Relaxed structures: R-3 ScCl3(0001) on P3221 SiO2(10-10)

3 cells of ScCl3(0001) on 4 of SiO2(10-10), with [1-100] along [0001]; the film is strained by +2.4% and −2.1% in the plane and +0.5% along its normal. The learned potential PET-MAD placed the film on the substrate, for up to three pairs of terminations. DFT then relaxed up to 6 Å on each side of the interface, with the rest of the substrate held and the rest of the film rigid, and the same atoms of each slab alone.

The interface (72 Cl, 120 O, 24 Sc and 60 Si atoms), relaxed in r2SCAN+rVV10:
276
Lattice="0 10.7655 0 -9.748 -5.3827 0 0 0 57.6" pbc="T T F"
O -5.275 -0.878 6.616
O -5.275 4.505 6.616
O -0.401 4.505 6.616
O -0.401 9.888 6.616
Si -4.905 -1.629 7.867
Si -4.905 3.753 7.867
Si -0.031 3.753 7.867
Si -0.031 9.136 7.867
O -5.613 -2.964 8.409
O -5.613 2.419 8.409
O -0.739 2.419 8.409
O -0.739 7.802 8.409
O -8.673 -1.187 8.963
O -3.799 -1.187 8.963
O -8.673 4.196 8.963
O -3.799 4.196 8.963
O -7.62 -4.205 9.553
O -7.62 1.178 9.553
O -2.746 1.178 9.553
O -2.746 6.56 9.553
Si -6.153 1.794 9.799
Si -1.279 1.794 9.799
Si -6.153 7.177 9.799
Si -1.279 7.177 9.799
Si -8.588 -0.003 10.075
Si -3.714 -0.002 10.075
Si -8.588 5.38 10.075
Si -3.714 5.38 10.075
O -5.193 0.599 10.306
O -0.319 0.599 10.306
O -5.193 5.982 10.306
O -0.319 5.982 10.306
O -6.186 -2.411 10.901
O -6.186 2.972 10.901
O -1.312 2.972 10.901
O -1.312 8.355 10.901
O -8.052 -0.623 11.458
O -3.178 -0.623 11.458
O -8.052 4.76 11.458
O -3.178 4.76 11.458
Si -7.129 -1.804 12.062
Si -7.129 3.578 12.062
Si -2.255 3.579 12.062
Si -2.255 8.961 12.062
O -8.072 -2.987 12.626
O -8.072 2.396 12.626
O -3.198 2.396 12.626
O -3.198 7.778 12.626
O -6.204 -1.19 13.227
O -6.204 4.193 13.227
O -1.33 4.193 13.227
O -1.33 9.575 13.227
O -5.219 1.19 13.795
O -0.345 1.19 13.795
O -5.219 6.573 13.795
O -0.345 6.573 13.795
Si -8.616 -3.588 14.021
Si -8.616 1.794 14.021
Si -3.742 1.794 14.021
Si -3.742 7.177 14.021
Si -6.179 0 14.321
Si -1.305 0 14.321
Si -6.179 5.383 14.321
Si -1.305 5.383 14.321
O -7.656 0.604 14.547
O -2.782 0.604 14.547
O -7.656 5.987 14.547
O -2.782 5.987 14.547
O -8.641 -2.398 15.115
O -8.641 2.984 15.115
O -3.767 2.984 15.115
O -3.767 8.367 15.115
O -5.636 -0.604 15.713
O -5.636 4.779 15.713
O -0.762 4.779 15.713
O -0.762 10.161 15.713
Si -9.575 -1.794 16.281
Si -4.701 -1.794 16.281
Si -9.575 3.589 16.281
Si -4.701 3.589 16.281
O -5.636 -2.984 16.85
O -5.636 2.398 16.85
O -0.762 2.398 16.85
O -0.762 7.781 16.85
O -8.641 -1.19 17.448
O -3.767 -1.19 17.448
O -8.641 4.193 17.448
O -3.767 4.193 17.448
O -7.656 -4.193 18.016
O -7.656 1.19 18.016
O -2.782 1.19 18.016
O -2.782 6.573 18.016
Si -6.179 1.794 18.242
Si -1.305 1.794 18.242
Si -6.179 7.177 18.242
Si -1.305 7.177 18.242
Si -8.616 0 18.542
Si -3.742 0 18.542
Si -8.616 5.383 18.542
Si -3.742 5.383 18.542
O -5.219 0.604 18.768
O -0.345 0.604 18.768
O -5.219 5.987 18.768
O -0.345 5.987 18.768
O -6.204 -2.398 19.336
O -6.204 2.984 19.336
O -1.33 2.984 19.336
O -1.33 8.367 19.336
O -8.073 -0.604 19.934
O -3.199 -0.604 19.934
O -8.073 4.779 19.934
O -3.199 4.779 19.934
Si -7.138 -1.794 20.502
Si -7.138 3.588 20.502
Si -2.264 3.588 20.502
Si -2.264 8.971 20.502
O -8.073 -2.984 21.07
O -8.073 2.398 21.07
O -3.199 2.398 21.07
O -3.199 7.781 21.07
O -6.204 -1.19 21.669
O -6.204 4.193 21.669
O -1.33 4.193 21.669
O -1.33 9.575 21.669
O -5.219 1.19 22.237
O -0.345 1.19 22.237
O -5.219 6.573 22.237
O -0.345 6.573 22.237
Si -8.616 -3.588 22.463
Si -8.616 1.794 22.463
Si -3.742 1.794 22.463
Si -3.742 7.177 22.463
Si -6.196 0.018 22.73
Si -6.2 5.402 22.726
Si -1.285 -0.028 22.793
Si -1.278 5.351 22.803
O -7.678 5.969 22.948
O -7.674 0.588 22.951
O -2.76 0.621 23.018
O -2.755 6.002 23.019
O -8.632 2.979 23.513
O -8.667 -2.457 23.568
O -3.744 3.019 23.586
O -3.741 8.393 23.587
O -5.599 -0.492 24.112
O -5.617 4.904 24.116
O -0.767 4.648 24.199
O -0.801 10.009 24.176
Si -4.622 -1.599 24.718
Si -4.63 3.802 24.713
Si -9.355 -1.724 24.812
Si -9.412 3.606 24.761
O -5.579 -2.742 25.345
O -5.614 2.657 25.302
O -8.123 -0.845 25.358
O -8.255 4.485 25.44
O -0.158 7.774 25.732
O -3.84 -0.75 25.881
O -3.852 4.669 25.871
O -0.032 2.57 25.965
O -1.976 0.977 26.483
Si -6.011 -3.13 26.846
Si -5.991 2.272 26.82
O -2.032 6.331 26.805
Si -7.761 -0.413 26.859
Si -3.429 0.436 26.919
O -6.905 0.953 26.937
Si -7.8 4.962 26.894
O -6.944 6.327 26.883
Si -0.548 1.493 27.107
Si -3.509 5.745 27.057
Si -0.501 6.849 27.059
O -9.267 0.152 27.327
O -4.503 1.619 27.282
O -6.839 -1.75 27.409
O -6.814 3.646 27.386
O -9.269 5.595 27.446
O -4.571 6.958 27.399
O -0.447 7.823 28.337
O -0.89 2.2 28.519
Cl -3.095 -0.563 28.703
Cl -3.338 4.466 28.685
Sc -0.783 8.753 29.947
Cl -8.123 -3.098 30.111
Cl -8.179 4.052 30.097
Cl -8.264 0.33 30.172
Cl -5.564 2.268 30.318
Sc -0.777 2.343 30.406
Cl -2.718 7.35 30.363
Cl -5.564 6.014 30.58
Cl -5.357 -1.303 30.754
Cl -1.062 0.122 31.283
Sc -7.634 2.191 31.67
Sc -4.703 4.152 31.71
Cl -2.856 2.63 31.81
Sc -7.533 -1.42 31.853
Sc -4.353 7.738 32.222
Cl -0.184 7.796 32.316
Cl -0.088 3.754 32.52
Cl -6.999 0.479 33.341
Cl -6.525 3.794 33.251
Cl -3.552 5.625 33.303
Cl -6.566 -3.059 33.404
Cl -3.226 -1.536 33.524
Cl -8.551 -3.251 36.318
Cl -5.59 -1.321 36.336
Cl -8.861 0.242 36.336
Cl -2.363 0.242 36.336
Cl -5.302 2.132 36.318
Cl -8.84 4.062 36.336
Cl -2.341 4.062 36.336
Cl -5.612 5.625 36.336
Cl -2.053 7.514 36.318
Sc -7.662 -1.416 37.742
Sc -4.412 3.967 37.742
Sc -1.163 9.349 37.742
Sc -4.412 0.324 37.766
Sc -7.662 5.707 37.766
Sc -1.163 5.707 37.766
Cl -9.735 -5.153 39.173
Cl -6.767 -3.225 39.189
Cl -9.713 -1.336 39.169
Cl -3.214 -1.336 39.169
Cl -6.486 0.23 39.173
Cl -3.518 2.157 39.189
Cl -6.464 4.047 39.169
Cl -3.236 5.612 39.173
Cl -0.268 7.54 39.189
Cl -8.861 -3.347 42.234
Cl -5.302 -1.457 42.217
Cl -8.84 0.473 42.234
Cl -2.341 0.473 42.234
Cl -5.612 2.036 42.234
Cl -8.551 3.926 42.217
Cl -2.053 3.926 42.217
Cl -5.59 5.856 42.234
Cl -2.363 7.419 42.234
Sc -4.412 0.378 43.64
Sc -7.662 5.761 43.64
Sc -1.163 5.761 43.64
Sc -7.662 2.118 43.665
Sc -1.163 2.118 43.665
Sc -4.412 7.501 43.665
Cl -9.713 -4.925 45.068
Cl -6.486 -3.359 45.071
Cl -3.518 -1.431 45.087
Cl -6.464 0.458 45.068
Cl -9.735 2.024 45.071
Cl -3.236 2.024 45.071
Cl -6.767 3.952 45.087
Cl -0.268 3.952 45.087
Cl -3.214 5.841 45.068
Cl -8.805 -3.137 48.138
Cl -5.558 -1.544 48.14
Cl -8.519 0.347 48.115
Cl -2.02 0.347 48.115
Cl -5.556 2.246 48.138
Cl -8.808 3.839 48.14
Cl -2.309 3.839 48.14
Cl -5.27 5.73 48.115
Cl -2.306 7.629 48.138
Sc -7.625 -1.473 49.543
Sc -7.624 2.174 49.544
Sc -1.125 2.174 49.544
Sc -4.375 3.91 49.543
Sc -4.375 7.557 49.544
Sc -1.126 9.293 49.543
Cl -6.435 -3.133 50.954
Cl -9.687 -1.552 50.956
Cl -3.188 -1.552 50.956
Cl -6.735 0.351 50.98
Cl -0.236 0.351 50.98
Cl -9.684 2.25 50.954
Cl -3.186 2.25 50.954
Cl -6.437 3.831 50.956
Cl -3.485 5.734 50.98

The strained slab of R-3 ScCl3(0001) alone (72 Cl and 24 Sc atoms), relaxed in r2SCAN+rVV10:
96
Lattice="0 10.7655 0 -9.748 -5.3827 0 0 0 33.6" pbc="T T F"
Cl -8.9 -3.119 6.548
Cl -5.653 -1.535 6.547
Cl -8.601 0.361 6.523
Cl -2.103 0.361 6.523
Cl -5.651 2.264 6.548
Cl -8.903 3.847 6.548
Cl -2.402 3.849 6.547
Cl -5.352 5.744 6.523
Cl -2.404 7.646 6.547
Sc -7.715 -1.458 7.961
Sc -7.714 2.188 7.956
Sc -1.214 2.186 7.957
Sc -4.464 3.923 7.96
Sc -4.466 7.569 7.957
Sc -1.217 9.305 7.96
Cl -6.53 -3.13 9.359
Cl -3.285 -1.532 9.363
Cl -6.817 0.366 9.387
Cl -0.317 0.363 9.389
Cl -3.281 2.252 9.357
Cl -6.534 3.851 9.363
Cl -0.036 3.851 9.364
Cl -3.567 5.748 9.388
Cl -0.032 7.635 9.359
Cl -8.565 -3.242 12.415
Cl -5.604 -1.312 12.432
Cl -8.876 0.251 12.433
Cl -2.377 0.251 12.433
Cl -5.316 2.141 12.415
Cl -8.854 4.071 12.432
Cl -2.355 4.071 12.432
Cl -5.626 5.633 12.433
Cl -2.067 7.523 12.415
Sc -7.676 -1.407 13.839
Sc -4.426 3.975 13.839
Sc -1.177 9.358 13.839
Sc -4.426 0.333 13.863
Sc -7.676 5.715 13.863
Sc -1.177 5.715 13.863
Cl -6.781 -3.216 15.286
Cl -9.727 -1.327 15.266
Cl -3.229 -1.327 15.266
Cl -6.5 0.239 15.27
Cl -0.001 0.239 15.27
Cl -3.532 2.166 15.286
Cl -6.478 4.056 15.266
Cl -3.251 5.621 15.27
Cl -0.282 7.549 15.286
Cl -8.876 -3.338 18.331
Cl -5.316 -1.448 18.314
Cl -8.854 0.482 18.331
Cl -2.355 0.482 18.331
Cl -5.626 2.045 18.331
Cl -8.565 3.935 18.314
Cl -2.067 3.935 18.314
Cl -5.604 5.865 18.331
Cl -2.377 7.428 18.331
Sc -4.426 0.387 19.737
Sc -7.676 5.77 19.737
Sc -1.177 5.77 19.737
Sc -7.676 2.127 19.762
Sc -1.177 2.127 19.762
Sc -4.426 7.51 19.762
Cl -9.727 -4.916 21.165
Cl -6.5 -3.35 21.168
Cl -3.532 -1.422 21.184
Cl -6.478 0.467 21.165
Cl -3.251 2.033 21.168
Cl -6.781 3.961 21.184
Cl -0.282 3.961 21.184
Cl -3.229 5.85 21.165
Cl -0.001 7.416 21.168
Cl -8.819 -3.128 24.235
Cl -5.573 -1.535 24.237
Cl -8.533 0.356 24.212
Cl -2.035 0.356 24.212
Cl -5.57 2.255 24.235
Cl -8.822 3.848 24.237
Cl -2.323 3.848 24.237
Cl -5.284 5.739 24.212
Cl -2.321 7.638 24.235
Sc -7.639 -1.464 25.64
Sc -7.638 2.183 25.641
Sc -1.139 2.183 25.641
Sc -4.39 3.919 25.64
Sc -4.389 7.566 25.641
Sc -1.14 9.302 25.64
Cl -6.449 -3.124 27.051
Cl -9.701 -1.543 27.053
Cl -3.202 -1.543 27.053
Cl -6.749 0.36 27.077
Cl -0.25 0.36 27.077
Cl -9.698 2.259 27.051
Cl -3.2 2.259 27.051
Cl -6.451 3.84 27.053
Cl -3.5 5.743 27.077

The interface (72 Cl, 120 O, 24 Sc and 60 Si atoms), relaxed in r2SCAN+rVV10:
276
Lattice="0 10.7655 0 -9.748 -5.3827 0 0 0 56" pbc="T T F"
O -8.764 -1.437 6.613
O -3.89 -1.437 6.613
O -8.764 3.945 6.613
O -3.89 3.945 6.613
O -6.995 0.761 6.852
O -2.122 0.761 6.852
O -6.995 6.143 6.852
O -2.122 6.143 6.852
Si -8.28 -0.218 7.402
Si -3.406 -0.218 7.402
Si -8.28 5.165 7.402
Si -3.406 5.165 7.402
Si -5.91 1.584 7.62
Si -1.036 1.584 7.62
Si -5.91 6.967 7.62
Si -1.036 6.967 7.62
O -9.342 -4.351 7.709
O -9.342 1.032 7.709
O -4.468 1.032 7.709
O -4.468 6.415 7.709
O -6.19 -2.581 8.565
O -6.19 2.802 8.565
O -1.316 2.802 8.565
O -1.316 8.185 8.565
O -7.778 -0.52 8.967
O -2.904 -0.52 8.967
O -7.778 4.863 8.967
O -2.904 4.863 8.967
Si -7.112 -1.796 9.662
Si -7.112 3.586 9.662
Si -2.238 3.586 9.662
Si -2.238 8.969 9.662
O -8.122 -2.913 10.237
O -8.122 2.47 10.237
O -3.248 2.47 10.237
O -3.248 7.852 10.237
O -6.176 -1.223 10.848
O -6.176 4.16 10.848
O -1.302 4.16 10.848
O -1.302 9.543 10.848
O -5.216 1.18 11.371
O -0.342 1.18 11.371
O -5.216 6.563 11.371
O -0.342 6.563 11.371
Si -8.619 -3.581 11.617
Si -8.619 1.802 11.617
Si -3.745 1.802 11.617
Si -3.745 7.185 11.617
Si -6.179 0 11.917
Si -1.305 0 11.917
Si -6.179 5.383 11.917
Si -1.305 5.383 11.917
O -7.656 0.604 12.143
O -2.782 0.604 12.143
O -7.656 5.987 12.143
O -2.782 5.987 12.143
O -8.641 -2.398 12.711
O -8.641 2.984 12.711
O -3.767 2.984 12.711
O -3.767 8.367 12.711
O -5.636 -0.604 13.309
O -5.636 4.779 13.309
O -0.762 4.779 13.309
O -0.762 10.161 13.309
Si -9.575 -1.794 13.878
Si -4.701 -1.794 13.878
Si -9.575 3.589 13.878
Si -4.701 3.589 13.878
O -5.636 -2.984 14.446
O -5.636 2.398 14.446
O -0.762 2.398 14.446
O -0.762 7.781 14.446
O -8.641 -1.19 15.044
O -3.767 -1.19 15.044
O -8.641 4.193 15.044
O -3.767 4.193 15.044
O -7.656 -4.193 15.612
O -7.656 1.19 15.612
O -2.782 1.19 15.612
O -2.782 6.573 15.612
Si -6.179 1.794 15.838
Si -1.305 1.794 15.838
Si -6.179 7.177 15.838
Si -1.305 7.177 15.838
Si -8.616 0 16.138
Si -3.742 0 16.138
Si -8.616 5.383 16.138
Si -3.742 5.383 16.138
O -5.219 0.604 16.364
O -0.345 0.604 16.364
O -5.219 5.987 16.364
O -0.345 5.987 16.364
O -6.204 -2.398 16.933
O -6.204 2.984 16.933
O -1.33 2.984 16.933
O -1.33 8.367 16.933
O -8.073 -0.604 17.53
O -3.199 -0.604 17.53
O -8.073 4.779 17.53
O -3.199 4.779 17.53
Si -7.138 -1.794 18.099
Si -7.138 3.588 18.099
Si -2.264 3.588 18.099
Si -2.264 8.971 18.099
O -8.073 -2.984 18.667
O -8.073 2.398 18.667
O -3.199 2.398 18.667
O -3.199 7.781 18.667
O -6.204 -1.19 19.265
O -6.204 4.193 19.265
O -1.33 4.193 19.265
O -1.33 9.575 19.265
O -5.219 1.19 19.833
O -0.345 1.19 19.833
O -5.219 6.573 19.833
O -0.345 6.573 19.833
Si -8.616 -3.588 20.059
Si -8.616 1.794 20.059
Si -3.742 1.794 20.059
Si -3.742 7.177 20.059
Si -6.179 0 20.359
Si -1.305 0 20.359
Si -6.179 5.383 20.359
Si -1.305 5.383 20.359
O -7.656 0.604 20.585
O -2.782 0.604 20.585
O -7.656 5.987 20.585
O -2.782 5.987 20.585
O -8.641 -2.398 21.154
O -8.641 2.984 21.154
O -3.767 2.984 21.154
O -3.767 8.367 21.154
O -0.688 10.201 21.75
O -5.652 -0.607 21.75
O -5.67 4.761 21.753
O -0.717 4.789 21.754
Si -9.672 -1.895 22.307
Si -4.791 -1.866 22.267
Si -9.634 3.535 22.325
Si -4.818 3.493 22.256
O -5.774 -3.119 22.583
O -5.757 2.224 22.593
O -1.024 2.328 22.636
O -1.029 7.859 22.789
O -4.015 -1.398 23.591
O -8.745 3.857 23.633
O -4.065 4.035 23.588
O -8.873 -1.598 23.681
O -3.041 6.474 23.718
O -7.818 -4.267 23.837
O -3.013 0.982 23.799
O -7.843 1.07 23.819
Si -6.357 1.714 24.001
Si -1.599 1.708 24.011
Si -6.367 7.202 24.006
Si -1.655 7.191 24.118
Si -3.994 5.415 24.46
Si -3.987 -0.083 24.553
O -0.57 0.623 24.627
O -0.644 6.029 24.623
O -5.443 0.583 24.663
O -5.398 6.138 24.738
O -6.607 -2.216 24.901
O -6.552 3.071 24.901
Si -8.804 -4.514 25.123
Si -8.17 -1.813 25.142
Si -8.87 0.876 25.084
O -1.775 2.946 25.07
Si -8.088 3.563 25.099
O -1.881 8.227 25.336
O -8.828 2.317 25.846
O -8.789 -3.101 25.939
O -8.374 -0.417 25.932
Si -3.108 3.273 25.909
O -3.379 4.864 25.861
O -8.229 4.955 25.91
O -3.475 -0.601 25.984
O -3.991 2.207 26.516
Si -2.497 9.04 26.59
Cl -0.991 10.077 27.558
O -3.1 8.187 27.773
Cl -5.696 0.396 28.676
Cl -2.232 5.472 28.683
Cl -5.817 7.543 28.697
Cl -8.419 2.382 28.797
Cl -5.273 3.885 28.873
Cl -8.73 -1.345 28.988
Cl -1.994 2.19 29.005
Cl -8.506 6.01 29.056
Sc -3.47 7.489 29.518
Sc -6.537 -1.396 30.179
Sc -6.399 2.181 30.223
Sc -9.487 4.095 30.17
Sc -3.229 3.937 30.315
Sc -9.717 -3.066 30.444
Cl -1.348 7.839 30.916
Cl -4.287 -1.491 31.146
Cl -4.155 5.877 31.446
Cl -0.853 0.345 31.673
Cl -7.318 0.425 31.69
Cl -4.391 2.235 31.683
Cl -7.62 3.846 31.692
Cl -7.643 -2.946 31.796
Cl -1.217 3.934 31.809
Cl -8.604 -1.228 34.706
Cl -5.333 0.335 34.707
Cl -8.893 2.225 34.689
Cl -2.394 2.225 34.689
Cl -5.355 4.155 34.706
Cl -8.582 5.717 34.707
Cl -2.084 5.717 34.707
Cl -5.643 7.607 34.689
Cl -2.106 9.537 34.706
Sc -6.533 -1.323 36.113
Sc -3.284 0.417 36.137
Sc -3.283 4.059 36.113
Sc -6.533 5.799 36.137
Sc -0.034 5.8 36.137
Sc -0.034 9.442 36.113
Cl -4.481 -1.243 37.54
Cl -7.709 0.323 37.543
Cl -1.21 0.323 37.543
Cl -7.731 4.139 37.54
Cl -1.232 4.139 37.54
Cl -4.459 5.705 37.543
Cl -7.427 -3.132 37.56
Cl -4.178 2.25 37.56
Cl -0.929 7.633 37.56
Cl -8.893 -1.364 40.587
Cl -5.355 0.566 40.604
Cl -8.582 2.129 40.605
Cl -2.084 2.129 40.605
Cl -5.643 4.019 40.587
Cl -8.604 5.949 40.604
Cl -2.106 5.949 40.604
Cl -5.333 7.512 40.605
Cl -2.394 9.402 40.587
Sc -3.283 0.471 42.011
Sc -6.533 2.211 42.035
Sc -0.034 2.211 42.035
Sc -6.533 5.854 42.011
Sc -0.034 5.854 42.011
Sc -3.284 7.594 42.035
Cl -7.709 -3.266 43.442
Cl -7.731 0.551 43.438
Cl -1.232 0.551 43.438
Cl -4.459 2.117 43.442
Cl -4.481 5.934 43.438
Cl -1.21 7.5 43.442
Cl -4.178 -1.338 43.458
Cl -7.427 4.045 43.458
Cl -0.929 4.045 43.458
Cl -8.636 -1.451 46.51
Cl -5.675 0.44 46.486
Cl -8.639 2.339 46.509
Cl -2.14 2.339 46.509
Cl -5.387 3.932 46.51
Cl -8.925 5.823 46.486
Cl -2.426 5.823 46.486
Cl -5.389 7.721 46.509
Cl -2.137 9.315 46.51
Sc -6.57 -1.38 47.914
Sc -6.571 2.267 47.915
Sc -0.072 2.267 47.915
Sc -3.32 4.003 47.914
Sc -3.321 7.65 47.915
Sc -0.071 9.386 47.914
Cl -7.76 -3.04 49.325
Cl -4.508 -1.459 49.327
Cl -4.51 2.343 49.325
Cl -7.757 3.924 49.327
Cl -1.259 3.924 49.327
Cl -1.261 7.725 49.325
Cl -7.46 0.444 49.351
Cl -0.961 0.444 49.351
Cl -4.21 5.827 49.351
